Relaxed structures from a DFT study of the fcc Al(111) / 7 atomic planes of Ta-terminated rock-salt TaN(111) / fcc Al(111) junction

They can include metastable forms and reference structures, such as a clean host or a free molecule. Learned potentials proposed many of the starting structures, and made any amorphous part.

The stack (Al154N39Ta52), relaxed in r2SCAN under constraints:
245
Lattice="11.2688 0 0 -5.6344 9.7591 0 0 0 44" pbc="T T F"
Al 0.37 0.704 6.5
Al 3.188 0.704 6.5
Al 6.005 0.704 6.5
Al 8.822 0.704 6.5
Al -1.038 3.143 6.5
Al 1.779 3.143 6.5
Al 4.596 3.143 6.5
Al 7.413 3.143 6.5
Al -2.447 5.583 6.5
Al 0.37 5.583 6.5
Al 3.188 5.583 6.5
Al 6.005 5.583 6.5
Al -3.855 8.023 6.5
Al -1.038 8.023 6.5
Al 1.779 8.023 6.5
Al 4.596 8.023 6.5
Al 0.37 2.33 8.811
Al 3.188 2.33 8.811
Al 6.005 2.33 8.811
Al 8.822 2.33 8.811
Al -1.038 4.77 8.811
Al 1.779 4.77 8.811
Al 4.596 4.77 8.811
Al 7.413 4.77 8.811
Al -2.447 7.21 8.811
Al 0.37 7.21 8.811
Al 3.188 7.21 8.811
Al 6.005 7.21 8.811
Al -3.855 9.65 8.811
Al -1.038 9.65 8.811
Al 1.779 9.65 8.811
Al 4.596 9.65 8.811
Al 1.799 1.544 11.115
Al 4.59 1.524 11.142
Al 7.39 1.512 11.084
Al 10.239 1.544 11.073
Al 0.374 3.981 11.13
Al 5.975 3.968 11.127
Al 8.796 3.981 11.097
Al -1.051 6.403 11.138
Al 1.781 6.388 11.135
Al 4.593 6.398 11.148
Al 7.401 6.417 11.132
Al -2.438 8.844 11.135
Al 0.363 8.821 11.114
Al 3.197 8.822 11.088
Al 6.021 8.851 11.103
Al 3.183 3.969 11.173
Al 8.835 0.709 13.315
Al 6.002 0.644 13.429
Al 0.369 0.766 13.385
Al 7.375 3.099 13.377
Al -1.099 3.187 13.374
Al 1.834 8.029 13.43
Al 4.678 8.066 13.441
Al 3.167 0.712 13.48
Al 4.566 3.1 13.506
Al 1.717 3.203 13.493
Al -2.493 5.589 13.491
Al 0.342 5.626 13.479
Al 3.221 5.612 13.532
Al 6.017 5.565 13.479
Al -1.034 8.011 13.534
Al -3.825 8.062 13.509
Al -1.178 5.971 15.848
Al 6.872 6.677 15.849
Al -2.236 9.037 15.847
Al 8.602 0.77 15.906
Al 5.574 1.64 15.871
Al 2.636 2.238 15.869
Al -0.311 2.937 15.878
Al 7.919 3.775 15.862
Al 4.712 4.55 15.861
Al 1.748 5.156 15.862
Al 3.762 7.422 15.865
Al 0.792 8.385 15.858
Al -5.34 9.576 15.856
Ta 3.873 0.97 18.049
Ta 0.844 1.709 18.021
Ta 9.102 2.476 18.045
Ta 6.068 3.254 18.029
Ta -3.032 5.506 17.99
Ta 2.125 7.009 18.02
Ta -0.9 7.752 17.987
Ta -3.926 8.469 17.994
Ta 6.915 0.27 18.054
Ta 3.021 3.991 18.07
Ta -0.017 4.753 18.057
Ta 5.197 6.252 18.056
Ta 4.275 9.243 18.056
N 2.066 0.425 19.295
N 1.324 3.42 19.342
N -1.845 4.253 19.279
N 6.578 4.949 19.298
N 3.373 5.732 19.339
N 0.406 6.601 19.3
N 5.663 8.085 19.29
N -0.418 9.402 19.286
N 10.458 1.279 19.359
N 7.294 2.047 19.362
N 4.351 2.804 19.351
N -2.617 7.251 19.37
N 2.558 8.66 19.361
Ta 8.654 0.732 20.424
Ta 4.05 7.377 20.548
Ta 5.445 1.388 20.552
Ta 2.641 2.085 20.604
Ta -0.447 3.205 20.56
Ta 4.852 4.625 20.614
Ta 1.554 5.263 20.601
Ta -1.215 5.914 20.576
Ta 6.79 6.692 20.57
Ta -2.167 9.138 20.585
Ta 7.814 3.741 20.754
Ta 0.845 8.27 20.758
Ta -5.235 9.746 20.753
N 3.015 3.992 21.621
N 6.973 0.435 21.781
N 0.814 1.905 21.817
N 9.219 2.352 21.769
N 5.946 3.137 21.813
N -2.998 5.654 21.835
N 2.298 6.944 21.822
N -1.043 7.727 21.832
N -3.83 8.379 21.826
N 4.129 9.19 21.766
N -0.046 4.688 22.05
N 3.968 1.009 22.051
N 5.148 6.329 22.056
Ta 2.104 0.496 22.965
Ta 6.51 4.958 22.963
Ta 0.433 6.552 22.969
Ta 10.458 1.093 23.057
Ta 7.45 2.141 23.075
Ta 4.202 2.892 23.14
Ta 1.461 3.543 23.143
Ta -1.885 4.157 23.052
Ta 3.406 5.577 23.148
Ta 5.601 8.185 23.077
Ta 2.418 8.761 23.067
Ta -0.3 9.435 23.065
Ta -2.624 7.271 23.286
N 8.666 0.749 24.293
N 5.641 1.537 24.302
N -0.424 2.976 24.299
N -1.303 5.955 24.321
N 6.864 6.765 24.329
N 3.84 7.488 24.302
N -2.158 9.072 24.33
N 0.517 0.084 24.434
N 2.575 2.154 24.4
N 7.721 3.843 24.425
N 4.874 4.519 24.41
N 1.616 5.298 24.401
N 0.819 8.119 24.429
Ta 6.951 0.182 25.587
Ta 3.921 0.983 25.638
Ta 9.059 2.491 25.614
Ta 3.035 4.011 25.631
Ta 5.201 6.282 25.625
Ta -3.925 8.532 25.648
Ta 4.344 9.279 25.611
Ta 0.856 1.813 25.696
Ta 6.075 3.215 25.679
Ta -0.078 4.755 25.659
Ta -3.058 5.521 25.666
Ta 2.174 6.967 25.669
Ta -0.917 7.752 25.654
Al 2.269 0.674 27.825
Al 10.407 1.237 27.803
Al 7.422 1.828 27.792
Al 4.449 2.812 27.835
Al 1.313 3.614 27.825
Al -1.917 4.209 27.824
Al 6.438 5.096 27.834
Al 3.492 5.707 27.836
Al 0.262 6.445 27.819
Al -2.788 7.348 27.833
Al 5.581 8.051 27.811
Al 2.642 8.627 27.794
Al -0.357 9.457 27.767
Al 9.221 2.263 30.123
Al 0.741 2.215 30.163
Al 3.508 2.21 30.25
Al 6.359 2.248 30.228
Al 7.847 4.65 30.21
Al -0.596 4.687 30.172
Al 2.165 4.708 30.197
Al 4.968 4.662 30.153
Al 6.466 7.071 30.188
Al 3.617 7.177 30.177
Al 2.179 9.632 30.235
Al 5.014 9.567 30.195
Al -1.985 7.089 30.322
Al 0.805 7.179 30.293
Al -3.458 9.506 30.292
Al -0.654 9.569 30.355
Al -0.646 1.433 32.541
Al -2.031 3.871 32.534
Al 0.783 3.861 32.542
Al 3.591 3.881 32.53
Al 6.406 3.886 32.542
Al 2.208 6.308 32.547
Al 5.002 6.306 32.508
Al 3.593 8.755 32.534
Al 2.162 1.424 32.574
Al 4.991 1.454 32.586
Al 7.822 1.454 32.556
Al -3.462 6.296 32.553
Al -0.607 6.292 32.581
Al -4.885 8.731 32.559
Al -2.053 8.736 32.608
Al 0.794 8.765 32.589
Al 0.772 0.626 34.866
Al 3.59 0.626 34.866
Al 6.407 0.626 34.866
Al 9.224 0.626 34.866
Al -0.636 3.065 34.866
Al 2.181 3.065 34.866
Al 4.998 3.065 34.866
Al 7.815 3.065 34.866
Al -2.045 5.505 34.866
Al 0.772 5.505 34.866
Al 3.59 5.505 34.866
Al 6.407 5.505 34.866
Al -3.454 7.945 34.866
Al -0.636 7.945 34.866
Al 2.181 7.945 34.866
Al 4.998 7.945 34.866
Al 0.772 2.252 37.176
Al 3.59 2.252 37.176
Al 6.407 2.252 37.176
Al 9.224 2.252 37.176
Al -0.636 4.692 37.176
Al 2.181 4.692 37.176
Al 4.998 4.692 37.176
Al 7.815 4.692 37.176
Al -2.045 7.132 37.176
Al 0.772 7.132 37.176
Al 3.59 7.132 37.176
Al 6.407 7.132 37.176
Al -3.453 9.571 37.176
Al -0.636 9.571 37.176
Al 2.181 9.571 37.176
Al 4.998 9.571 37.176

The stack (Al154N39Ta52), relaxed in r2SCAN under constraints:
245
Lattice="11.2688 0 0 -5.6344 9.7591 0 0 0 44" pbc="T T F"
Al 0.37 0.704 6.5
Al 3.188 0.704 6.5
Al 6.005 0.704 6.5
Al 8.822 0.704 6.5
Al -1.038 3.143 6.5
Al 1.779 3.143 6.5
Al 4.596 3.143 6.5
Al 7.413 3.143 6.5
Al -2.447 5.583 6.5
Al 0.37 5.583 6.5
Al 3.188 5.583 6.5
Al 6.005 5.583 6.5
Al -3.855 8.023 6.5
Al -1.038 8.023 6.5
Al 1.779 8.023 6.5
Al 4.596 8.023 6.5
Al 0.37 2.33 8.811
Al 3.188 2.33 8.811
Al 6.005 2.33 8.811
Al 8.822 2.33 8.811
Al -1.038 4.77 8.811
Al 1.779 4.77 8.811
Al 4.596 4.77 8.811
Al 7.413 4.77 8.811
Al -2.447 7.21 8.811
Al 0.37 7.21 8.811
Al 3.188 7.21 8.811
Al 6.005 7.21 8.811
Al -3.855 9.65 8.811
Al -1.038 9.65 8.811
Al 1.779 9.65 8.811
Al 4.596 9.65 8.811
Al 1.781 1.531 11.138
Al 7.387 1.528 11.128
Al 10.208 1.544 11.116
Al 3.193 3.942 11.122
Al 0.36 3.956 11.14
Al 6.005 3.961 11.13
Al 8.821 3.977 11.136
Al -1.027 6.399 11.136
Al 1.771 6.377 11.103
Al 4.609 6.394 11.077
Al 7.438 6.416 11.103
Al 0.358 8.848 11.134
Al 3.162 8.845 11.082
Al -2.436 8.865 11.131
Al 6.012 8.868 11.083
Al 4.594 1.524 11.177
Al 4.589 8.039 13.312
Al 8.777 0.672 13.411
Al 0.3 0.76 13.416
Al 3.251 5.579 13.396
Al 6.075 5.637 13.416
Al 1.771 7.956 13.386
Al -3.885 8.099 13.403
Al 5.993 0.653 13.512
Al 3.149 0.755 13.517
Al 7.444 3.148 13.47
Al -1.072 3.16 13.534
Al 1.782 3.176 13.473
Al 4.663 3.169 13.516
Al -2.426 5.623 13.518
Al 0.39 5.553 13.524
Al -1.062 8.013 13.458
Al 1.341 0.408 15.844
Al 9.656 1.249 15.846
Al 8.546 4.15 15.846
Al -0.634 6.576 15.848
Al 1.643 8.941 15.849
Al -1.344 9.543 15.844
Al 6.32 2.023 15.861
Al 3.35 2.697 15.864
Al 0.387 3.58 15.862
Al 5.354 4.929 15.868
Al 2.381 5.887 15.871
Al -3.658 7.118 15.859
Al 4.717 7.991 15.915
Ta 7.742 0.781 18.031
Ta 1.612 2.249 18.012
Ta -1.398 2.979 18.024
Ta 6.816 3.73 18.012
Ta 0.721 5.299 18.045
Ta -2.296 5.992 17.997
Ta 2.931 7.542 18.02
Ta -0.116 8.27 18.01
Ta -3.112 8.983 18.004
Ta 4.655 1.473 18.075
Ta 3.759 4.507 18.052
Ta 5.974 6.743 18.064
Ta 5.11 9.756 18.051
N 6.046 0.167 19.28
N 2.818 0.957 19.29
N 5.1 3.335 19.345
N 2.07 3.954 19.341
N -1.079 4.749 19.27
N 7.328 5.423 19.305
N 4.148 6.235 19.338
N 1.212 7.121 19.296
N -4.806 8.584 19.287
N -0.044 1.797 19.36
N 8.073 2.566 19.356
N -1.833 7.738 19.366
N 3.373 9.183 19.355
Ta 9.423 1.242 20.422
Ta 6.222 1.912 20.531
Ta 4.836 7.888 20.544
Ta 3.411 2.601 20.596
Ta 0.311 3.721 20.564
Ta 5.618 5.133 20.625
Ta 2.327 5.783 20.6
Ta -0.435 6.425 20.563
Ta -3.696 7.196 20.565
Ta -1.385 9.643 20.56
Ta 1.18 0.498 20.752
Ta 8.59 4.256 20.754
Ta 1.638 8.782 20.756
N 3.78 4.501 21.62
N 7.744 0.954 21.777
N 1.588 2.417 21.809
N -1.28 2.855 21.776
N 6.729 3.642 21.818
N -2.216 6.166 21.838
N 3.086 7.455 21.818
N -0.259 8.24 21.813
N -3.042 8.892 21.816
N 4.918 9.706 21.758
N 4.749 1.512 22.03
N 0.739 5.204 22.052
N 5.938 6.845 22.051
Ta 2.885 1.013 22.956
Ta -1.104 4.669 23.045
Ta 7.284 5.47 22.961
Ta 1.217 7.075 22.969
Ta 3.213 9.276 23.047
Ta 6.119 0.178 23.058
Ta -0.023 1.603 23.061
Ta 8.233 2.644 23.09
Ta 4.98 3.395 23.135
Ta 2.242 4.043 23.143
Ta 4.196 6.085 23.132
Ta -4.881 8.695 23.071
Ta -1.836 7.781 23.28
N 9.461 1.24 24.296
N 6.415 2.038 24.297
N 0.359 3.482 24.295
N -0.514 6.481 24.319
N -3.627 7.282 24.326
N 4.64 7.999 24.299
N -1.367 9.58 24.319
N 1.312 0.563 24.43
N 3.343 2.644 24.399
N 8.494 4.387 24.421
N 5.628 5.052 24.409
N 2.417 5.813 24.389
N 1.658 8.657 24.424
Ta 10.77 0.021 25.619
Ta 7.746 0.725 25.603
Ta 4.7 1.49 25.636
Ta -1.453 3.021 25.589
Ta 3.795 4.489 25.627
Ta 0.709 5.266 25.635
Ta -0.08 8.288 25.637
Ta 1.608 2.294 25.686
Ta 6.828 3.743 25.653
Ta -2.267 6.063 25.665
Ta 5.995 6.792 25.653
Ta 2.98 7.473 25.67
Ta -3.111 9.036 25.656
Al 6.141 0.311 27.8
Al 3.011 1.128 27.825
Al -0.221 1.767 27.793
Al 8.124 2.51 27.791
Al 5.152 3.239 27.833
Al 1.947 4.016 27.814
Al -1.166 4.78 27.807
Al 7.2 5.545 27.831
Al 4.243 6.1 27.83
Al 1.186 6.949 27.776
Al -1.742 7.971 27.828
Al -4.783 8.546 27.822
Al 3.47 9.16 27.795
Al 1.158 2.301 30.15
Al 5.35 9.644 30.124
Al 3.918 2.318 30.199
Al 6.731 2.275 30.158
Al 9.611 2.281 30.172
Al 8.241 4.693 30.19
Al 5.391 4.781 30.152
Al 6.796 7.178 30.215
Al -3.126 9.585 30.17
Al 2.5 9.637 30.239
Al -0.209 4.72 30.28
Al 2.583 4.808 30.253
Al -1.667 7.129 30.317
Al 3.967 7.252 30.254
Al -0.351 9.591 30.265
Al 1.136 7.201 30.365
Al -0.263 1.495 32.53
Al 2.547 1.481 32.539
Al 5.361 1.504 32.537
Al 8.181 1.512 32.541
Al -1.68 3.918 32.54
Al 3.976 3.933 32.529
Al 6.772 3.928 32.507
Al 5.37 6.365 32.533
Al -4.513 8.812 32.537
Al 1.164 3.915 32.562
Al -3.11 6.349 32.562
Al -0.27 6.354 32.604
Al 2.571 6.376 32.583
Al -1.702 8.807 32.578
Al 1.132 8.836 32.592
Al 3.96 8.835 32.556
Al 1.137 0.688 34.862
Al 3.954 0.688 34.862
Al 6.772 0.688 34.862
Al 9.589 0.688 34.862
Al -0.271 3.128 34.862
Al 2.546 3.128 34.862
Al 5.363 3.128 34.862
Al 8.18 3.128 34.862
Al -1.68 5.568 34.862
Al 1.137 5.568 34.862
Al 3.954 5.568 34.862
Al 6.772 5.568 34.862
Al -3.089 8.007 34.862
Al -0.271 8.007 34.862
Al 2.546 8.007 34.862
Al 5.363 8.007 34.862
Al 1.137 2.315 37.173
Al 3.954 2.315 37.173
Al 6.772 2.315 37.173
Al 9.589 2.315 37.173
Al -0.271 4.754 37.173
Al 2.546 4.754 37.173
Al 5.363 4.754 37.173
Al 8.18 4.754 37.173
Al -1.68 7.194 37.173
Al 1.137 7.194 37.173
Al 3.954 7.194 37.173
Al 6.772 7.194 37.173
Al -3.089 9.634 37.173
Al -0.271 9.634 37.173
Al 2.546 9.634 37.173
Al 5.363 9.634 37.173

The stack (Al156N39Ta52), relaxed in r2SCAN under constraints:
247
Lattice="11.2688 0 0 -5.6344 9.7591 0 0 0 44" pbc="T T F"
Al 0 1.627 6.5
Al 2.817 1.627 6.5
Al 5.634 1.627 6.5
Al 8.452 1.627 6.5
Al -1.409 4.066 6.5
Al 1.409 4.066 6.5
Al 4.226 4.066 6.5
Al 7.043 4.066 6.5
Al -2.817 6.506 6.5
Al 0 6.506 6.5
Al 2.817 6.506 6.5
Al 5.634 6.506 6.5
Al -4.226 8.946 6.5
Al -1.409 8.946 6.5
Al 1.409 8.946 6.5
Al 4.226 8.946 6.5
Al 1.409 0.813 8.811
Al 4.226 0.813 8.811
Al 7.043 0.813 8.811
Al 9.86 0.813 8.811
Al 0 3.253 8.811
Al 2.817 3.253 8.811
Al 5.634 3.253 8.811
Al 8.452 3.253 8.811
Al -1.409 5.693 8.811
Al 1.409 5.693 8.811
Al 4.226 5.693 8.811
Al 7.043 5.693 8.811
Al -2.817 8.133 8.811
Al 0 8.133 8.811
Al 2.817 8.133 8.811
Al 5.634 8.133 8.811
Al 2.831 0.002 11.107
Al 5.642 0.029 11.118
Al 8.468 0.023 11.128
Al 1.398 2.433 11.111
Al -1.417 2.454 11.144
Al 4.224 2.462 11.11
Al 7.055 2.463 11.142
Al -2.819 4.887 11.126
Al -0.012 4.891 11.135
Al 2.797 4.882 11.112
Al 5.648 4.894 11.135
Al -4.217 7.314 11.134
Al -1.404 7.315 11.131
Al 1.396 7.332 11.118
Al 4.228 7.314 11.123
Al -5.622 9.754 11.122
Al -0.02 1.637 13.436
Al 2.82 1.634 13.393
Al 5.63 1.647 13.438
Al 1.411 4.059 13.433
Al 4.248 4.098 13.42
Al -1.401 8.93 13.424
Al -4.207 8.961 13.434
Al 1.434 8.994 13.448
Al 8.465 1.633 13.531
Al -1.413 4.104 13.49
Al 7.071 4.08 13.501
Al -2.833 6.497 13.489
Al 0.002 6.537 13.516
Al 2.763 6.53 13.455
Al 5.613 6.509 13.51
Al 4.226 8.913 13.46
Al 4.028 0.664 15.708
Al 1.411 1.064 15.742
Al 3.066 3.143 15.7
Al 6.543 0.839 15.832
Al -0.227 3.023 15.771
Al 5.562 3.649 15.787
Al 1.69 5.249 15.797
Al -2.525 8.048 15.79
Al 5.868 8.593 15.77
Al 9.073 0.092 15.874
Al 8.256 3.122 15.915
Al -1.129 5.631 15.909
Al 7.042 5.943 15.895
Al 3.957 6.82 15.854
Al 1.158 7.823 15.872
Ta 4.597 2.171 17.95
Ta 3.644 5.05 17.907
Ta -0.206 8.967 17.945
Ta 10.739 0.604 17.973
Ta 1.521 2.896 17.962
Ta -3.19 9.633 18.007
Ta -1.459 3.672 18.084
Ta 6.776 4.363 18.124
Ta 0.638 5.947 18.142
Ta -2.38 6.633 18.106
Ta 5.868 7.301 18.093
Ta 2.835 8.159 18.113
Ta 7.734 1.404 18.167
N 4.228 0.468 19.282
N 1.128 1.236 19.279
N 6.21 2.549 19.298
N 0.27 4.058 19.344
N 5.303 5.621 19.273
N 2.571 6.368 19.277
N -0.716 7.224 19.345
N 1.386 9.314 19.341
N 9.535 1.934 19.366
N 3.297 3.357 19.362
N -2.707 4.889 19.435
N -3.701 7.884 19.364
N 4.684 8.667 19.361
Ta 8.867 0.138 20.401
Ta 7.975 3.097 20.507
Ta 1.944 4.719 20.516
Ta 1.07 7.443 20.519
Ta 2.842 1.501 20.588
Ta 5.145 3.962 20.592
Ta 7.076 6.041 20.621
Ta -1.979 8.56 20.551
Ta -4.775 9.304 20.606
Ta 5.915 0.88 20.736
Ta -0.927 5.39 20.698
Ta 4.197 6.903 20.729
Ta -0.111 2.382 20.777
N -2.378 6.688 21.666
N 2.753 8.222 21.714
N 10.569 0.476 21.801
N 4.52 2.266 21.777
N 1.77 2.945 21.84
N -1.603 3.626 21.841
N 6.029 7.535 21.824
N -0.17 8.71 21.831
N 7.833 1.4 21.863
N 3.695 5.017 21.851
N 6.894 4.246 21.961
N 0.852 5.881 22.02
N -3.159 9.573 22.067
Ta 5.538 5.649 22.925
Ta 4.316 0.436 23.02
Ta 1.083 1.154 22.999
Ta 0.275 4.052 22.986
Ta 1.54 9.443 23.024
Ta 6.321 2.456 23.062
Ta 2.628 6.497 23.094
Ta -0.687 6.976 23.094
Ta 4.525 8.476 23.065
Ta 9.573 1.856 23.152
Ta -2.68 5.014 23.15
Ta -3.531 7.729 23.198
Ta 3.36 3.317 23.277
N 8.966 0.064 24.309
N 2.878 1.549 24.341
N 8.115 3.098 24.307
N 5.145 3.889 24.317
N 2.052 4.649 24.328
N 1.144 7.598 24.299
N -1.825 8.421 24.331
N -4.921 9.086 24.298
N 5.944 0.763 24.442
N 0.013 2.438 24.421
N -0.903 5.276 24.425
N 7.114 6.026 24.418
N 4.324 6.768 24.421
Ta 10.705 0.633 25.598
Ta 7.7 1.28 25.628
Ta 4.691 2.081 25.612
Ta -1.428 3.581 25.633
Ta -2.327 6.577 25.604
Ta 2.939 8.07 25.625
Ta -3.165 9.63 25.625
Ta 1.666 2.867 25.692
Ta 6.811 4.294 25.652
Ta 3.814 5.081 25.67
Ta 0.794 5.842 25.664
Ta 5.956 7.381 25.681
Ta -0.137 8.778 25.653
Al 4.159 0.303 27.764
Al 1.114 1.239 27.808
Al 9.425 1.867 27.803
Al 6.51 2.435 27.813
Al 3.628 3.353 27.834
Al 0.282 4.18 27.836
Al -2.71 4.779 27.825
Al 5.655 5.601 27.834
Al 2.564 6.28 27.834
Al -0.713 7.01 27.823
Al -3.635 7.929 27.802
Al 4.586 8.708 27.801
Al 1.548 9.186 27.804
Al -1.26 5.373 30.142
Al 2.935 7.849 30.123
Al 9.954 0.474 30.188
Al 7.133 0.554 30.237
Al 0.09 2.864 30.195
Al 8.507 2.962 30.163
Al 1.522 5.362 30.214
Al 4.282 5.397 30.182
Al 7.144 5.417 30.199
Al -2.631 7.819 30.239
Al 0.178 7.849 30.235
Al 5.752 7.798 30.151
Al 1.525 0.436 30.289
Al 2.88 2.91 30.316
Al 5.67 2.998 30.265
Al 4.346 0.517 30.354
Al 0.094 1.307 32.544
Al 8.572 1.326 32.538
Al -1.311 3.753 32.503
Al 7.154 3.763 32.533
Al -2.704 6.175 32.531
Al 0.098 6.185 32.538
Al 2.914 6.209 32.538
Al 5.73 6.186 32.535
Al 4.335 8.626 32.533
Al 2.909 1.306 32.603
Al 5.759 1.335 32.587
Al 1.483 3.757 32.561
Al 4.318 3.771 32.569
Al -4.123 8.601 32.568
Al -1.291 8.617 32.584
Al 1.535 8.643 32.556
Al 1.516 2.117 34.862
Al 4.333 2.117 34.862
Al 7.15 2.117 34.862
Al 9.967 2.117 34.862
Al 0.107 4.556 34.862
Al 2.924 4.556 34.862
Al 5.741 4.556 34.862
Al 8.559 4.556 34.862
Al -1.302 6.996 34.862
Al 1.516 6.996 34.862
Al 4.333 6.996 34.862
Al 7.15 6.996 34.862
Al -2.71 9.436 34.862
Al 0.107 9.436 34.862
Al 2.924 9.436 34.862
Al 5.741 9.436 34.862
Al 1.516 0.49 37.173
Al 4.333 0.49 37.173
Al 7.15 0.49 37.173
Al 9.967 0.49 37.173
Al 0.107 2.93 37.173
Al 2.924 2.93 37.173
Al 5.741 2.93 37.173
Al 8.559 2.93 37.173
Al -1.302 5.37 37.173
Al 1.516 5.37 37.173
Al 4.333 5.37 37.173
Al 7.15 5.37 37.173
Al -2.71 7.809 37.173
Al 0.107 7.809 37.173
Al 2.924 7.809 37.173
Al 5.741 7.809 37.173
